Relaxed structures: Pnna SnWO4(010) on P63/mmc WSe2(0001)

2 cells of SnWO4(010) on 6 of WSe2(0001), with [100] along [1-100]; the film is strained by +2.7% and −0.6% in the plane and −0.3% along its normal. The learned potential PET-MAD placed the film on the substrate, for up to three pairs of terminations. DFT then relaxed up to 6 Å on each side of the interface, with the rest of the substrate held and the rest of the film rigid, and the same atoms of each slab alone.

The strained slab of Pnna SnWO4(010) alone (64 O, 16 Sn and 16 W atoms), relaxed in r2SCAN+rVV10:
96
Lattice="0 5.7146 0 -9.8979 0 0 0 0 35.84" pbc="T T F"
Sn -8.832 1.232 6.726
Sn -3.884 1.233 6.726
O -7.175 2.113 7.596
O -2.226 2.114 7.596
O -8.182 5.144 7.551
O -3.233 5.144 7.551
O -9.864 0.962 8.63
O -4.915 0.962 8.629
O -5.225 3.657 8.634
O -0.276 3.657 8.634
W -8.859 4.702 9.196
W -3.91 4.702 9.196
W -6.393 1.911 9.251
W -1.444 1.912 9.251
O -7.373 0.548 9.814
O -2.424 0.548 9.815
O -7.707 3.437 9.781
O -2.758 3.437 9.781
O -9.606 5.233 10.842
O -4.657 5.233 10.842
O -5.624 2.377 10.928
O -0.675 2.377 10.928
Sn -9.007 1.474 12.1
Sn -4.058 1.474 12.1
Sn -6.199 4.334 12.106
Sn -1.25 4.334 12.106
O -5.624 0.596 13.318
O -0.675 0.596 13.318
O -9.585 3.449 13.319
O -4.636 3.449 13.319
O -7.58 2.179 14.457
O -2.631 2.179 14.457
O -7.625 5.033 14.455
O -2.676 5.033 14.455
W -6.367 0.974 15.013
W -1.418 0.974 15.013
W -8.841 3.83 15.013
W -3.892 3.83 15.013
O -5.163 2.186 15.572
O -0.214 2.186 15.572
O -5.096 5.044 15.567
O -0.147 5.044 15.567
O -7.104 0.586 16.708
O -2.155 0.586 16.708
O -8.104 3.451 16.708
O -3.155 3.451 16.708
Sn -8.673 1.466 17.922
Sn -3.724 1.466 17.922
Sn -6.53 4.327 17.919
Sn -1.581 4.327 17.919
O -7.106 2.351 19.134
O -2.157 2.351 19.134
O -8.103 5.2 19.133
O -3.154 5.2 19.133
O -5.153 0.764 20.273
O -0.204 0.764 20.273
O -5.111 3.622 20.277
O -0.162 3.622 20.277
W -6.368 1.968 20.83
W -1.419 1.968 20.83
W -8.842 4.824 20.829
W -3.893 4.824 20.829
O -7.577 0.757 21.38
O -2.628 0.757 21.38
O -7.635 3.615 21.387
O -2.687 3.615 21.387
O -5.634 2.346 22.526
O -0.685 2.346 22.526
O -9.575 5.211 22.527
O -4.626 5.211 22.527
Sn -9.007 1.474 23.734
Sn -4.058 1.474 23.734
Sn -6.199 4.334 23.741
Sn -1.25 4.334 23.741
O -9.582 3.428 24.909
O -4.633 3.428 24.909
O -5.597 0.57 24.985
O -0.648 0.57 24.985
O -7.822 5.242 26.017
O -2.873 5.242 26.017
O -7.492 2.358 26.055
O -2.543 2.358 26.055
W -6.342 1.101 26.639
W -1.393 1.101 26.639
W -8.815 3.891 26.593
W -3.866 3.891 26.593
O -5.015 2.134 27.184
O -0.066 2.134 27.184
O -5.332 4.838 27.222
O -0.383 4.838 27.222
O -8.017 3.685 28.235
O -3.068 3.685 28.235
O -7.022 0.672 28.284
O -2.073 0.672 28.284
Sn -6.375 4.583 29.137
Sn -1.426 4.583 29.137
